Relaxed structures: Bi(0001) on Y2Si2O7(110) (thortveitite structure)

The metal film is strained to fit the substrate, and the learned potential PET-MAD placed it. DFT then relaxed the substrate's upper half and the film's two nearest planes, with the rest of the film rigid.

The strained film alone (42 Bi atoms), relaxed in r2SCAN+rVV10:
42
Lattice="4.7169 0 0 1.2202 28.0231 0 0 0 33.0127" pbc="T T F"
Bi 3.869 6.341 17.838
Bi 1.672 2.362 17.853
Bi 1.354 10.319 17.888
Bi 3.562 14.357 17.902
Bi 1.02 18.355 17.866
Bi 3.192 22.358 17.867
Bi 5.371 26.356 17.854
Bi 4 3.671 19.404
Bi 1.48 7.628 19.414
Bi 3.684 11.657 19.419
Bi 1.169 15.688 19.443
Bi 3.34 19.678 19.415
Bi 5.518 23.681 19.407
Bi 2.981 27.702 19.393
Bi 4.181 0.962 21.764
Bi 1.66 4.965 21.764
Bi 3.855 8.968 21.764
Bi 1.334 12.972 21.764
Bi 3.53 16.975 21.764
Bi 1.009 20.978 21.764
Bi 3.205 24.982 21.764
Bi 1.768 2.296 23.377
Bi 3.964 6.3 23.377
Bi 1.443 10.303 23.377
Bi 3.639 14.306 23.377
Bi 1.118 18.309 23.377
Bi 3.313 22.313 23.377
Bi 5.509 26.316 23.377
Bi 4.072 3.631 25.775
Bi 1.551 7.634 25.775
Bi 3.747 11.637 25.775
Bi 1.226 15.64 25.775
Bi 3.422 19.644 25.775
Bi 5.618 23.647 25.775
Bi 3.097 27.65 25.775
Bi 4.181 0.962 27.388
Bi 1.66 4.965 27.388
Bi 3.855 8.968 27.388
Bi 1.334 12.972 27.388
Bi 3.53 16.975 27.388
Bi 1.009 20.978 27.388
Bi 3.205 24.982 27.388

The substrate's slab alone (70 O, 20 Si and 20 Y atoms), relaxed in r2SCAN+rVV10:
110
Lattice="4.7169 0 0 1.2202 28.0231 0 0 0 33.0127" pbc="T T F"
O 0.268 0.73 5.5
O 4.285 6.335 5.5
O 3.586 11.94 5.5
O 2.886 17.544 5.5
O 2.187 23.149 5.5
O 1.794 3.027 5.725
O 1.095 8.632 5.725
O 5.113 14.237 5.725
O 4.413 19.841 5.725
O 3.714 25.446 5.725
Y 2.767 4.925 6.073
Y 2.067 10.529 6.073
Y 1.368 16.134 6.073
Y 5.385 21.738 6.073
Y 4.686 27.343 6.073
Si 1.117 1.747 6.428
Si 0.417 7.352 6.428
Si 4.435 12.956 6.428
Si 3.736 18.561 6.428
Si 3.036 24.166 6.428
O 2.238 0.748 7.148
O 1.538 6.352 7.148
O 0.839 11.957 7.148
O 4.857 17.562 7.148
O 4.157 23.166 7.148
O 0.198 2.3 7.691
O 4.216 7.905 7.691
O 3.516 13.51 7.691
O 2.817 19.114 7.691
O 2.118 24.719 7.691
O 3.421 4.511 8.093
O 2.722 10.116 8.093
O 2.022 15.721 8.093
O 1.323 21.325 8.093
O 5.34 26.93 8.093
Si 4.29 3.315 8.805
Si 3.591 8.92 8.805
Si 2.891 14.525 8.805
Si 2.192 20.129 8.805
Si 1.493 25.734 8.805
Y 2.631 0.303 9.303
Y 1.932 5.908 9.303
Y 1.233 11.512 9.303
Y 5.25 17.117 9.303
Y 4.551 22.721 9.303
O 3.341 2.366 9.723
O 0.745 4.018 9.692
O 2.642 7.971 9.723
O 4.763 9.622 9.692
O 1.942 13.575 9.723
O 4.064 15.227 9.692
O 1.243 19.18 9.723
O 3.364 20.832 9.692
O 5.261 24.784 9.723
O 2.665 26.436 9.692
O 1.195 1.028 10.86
O 0.496 6.633 10.86
O 4.514 12.238 10.86
O 3.814 17.842 10.86
O 3.115 23.447 10.86
O 3.05 5.043 11.071
O 2.351 10.648 11.071
O 1.652 16.252 11.071
O 0.952 21.857 11.071
O 4.97 27.461 11.071
Y 1.903 3.099 11.366
Y 1.204 8.704 11.366
Y 5.221 14.308 11.366
Y 4.522 19.913 11.366
Y 3.823 25.518 11.366
Si 0.271 0.13 11.861
Si 4.289 5.734 11.861
Si 3.59 11.339 11.861
Si 2.89 16.944 11.861
Si 2.191 22.548 11.861
O 0.448 4.55 12.581
O 4.465 10.154 12.581
O 3.766 15.759 12.581
O 3.067 21.363 12.581
O 2.367 26.968 12.581
O 4.45 1.223 12.953
O 3.75 6.828 12.953
O 3.051 12.433 12.953
O 2.352 18.037 12.953
O 1.652 23.642 12.953
O 2.36 2.7 13.512
O 1.661 8.304 13.512
O 0.962 13.909 13.512
O 4.979 19.514 13.512
O 4.28 25.118 13.512
Si 3.509 1.728 14.223
Si 2.81 7.333 14.223
Si 2.111 12.938 14.223
Si 1.411 18.542 14.223
Si 5.429 24.147 14.223
Y 1.151 4.149 14.583
Y 0.451 9.753 14.583
Y 4.469 15.358 14.583
Y 3.769 20.962 14.583
Y 3.07 26.567 14.583
O 2.862 0.423 14.91
O 2.163 6.028 14.91
O 1.463 11.633 14.91
O 0.764 17.237 14.91
O 4.782 22.842 14.91
O 4.336 2.751 15.165
O 3.637 8.355 15.165
O 2.937 13.96 15.164
O 2.238 19.564 15.164
O 1.539 25.169 15.165

The strained film alone (42 Bi atoms), relaxed in r2SCAN+rVV10:
42
Lattice="4.7169 0 0 1.2202 28.0231 0 0 0 33.0127" pbc="T T F"
Bi 1.558 2.328 17.422
Bi 3.754 6.331 17.422
Bi 1.233 10.335 17.422
Bi 3.429 14.338 17.423
Bi 0.908 18.341 17.422
Bi 3.104 22.345 17.422
Bi 5.3 26.348 17.423
Bi 3.883 3.653 18.967
Bi 1.362 7.656 18.967
Bi 3.558 11.659 18.967
Bi 1.037 15.662 18.967
Bi 3.233 19.666 18.967
Bi 5.429 23.669 18.967
Bi 2.908 27.673 18.967
Bi 4.085 0.941 21.343
Bi 1.564 4.944 21.343
Bi 3.76 8.948 21.343
Bi 1.239 12.951 21.343
Bi 3.435 16.954 21.343
Bi 0.914 20.958 21.343
Bi 3.11 24.961 21.343
Bi 1.673 2.276 22.955
Bi 3.868 6.279 22.955
Bi 1.347 10.282 22.955
Bi 3.543 14.286 22.955
Bi 1.022 18.289 22.955
Bi 3.218 22.292 22.955
Bi 5.414 26.295 22.955
Bi 3.977 3.61 25.354
Bi 1.456 7.613 25.354
Bi 3.652 11.617 25.354
Bi 1.131 15.62 25.354
Bi 3.326 19.623 25.354
Bi 5.522 23.627 25.354
Bi 3.001 27.63 25.354
Bi 4.085 0.941 26.967
Bi 1.564 4.944 26.967
Bi 3.76 8.948 26.967
Bi 1.239 12.951 26.967
Bi 3.435 16.954 26.967
Bi 0.914 20.958 26.967
Bi 3.11 24.961 26.967
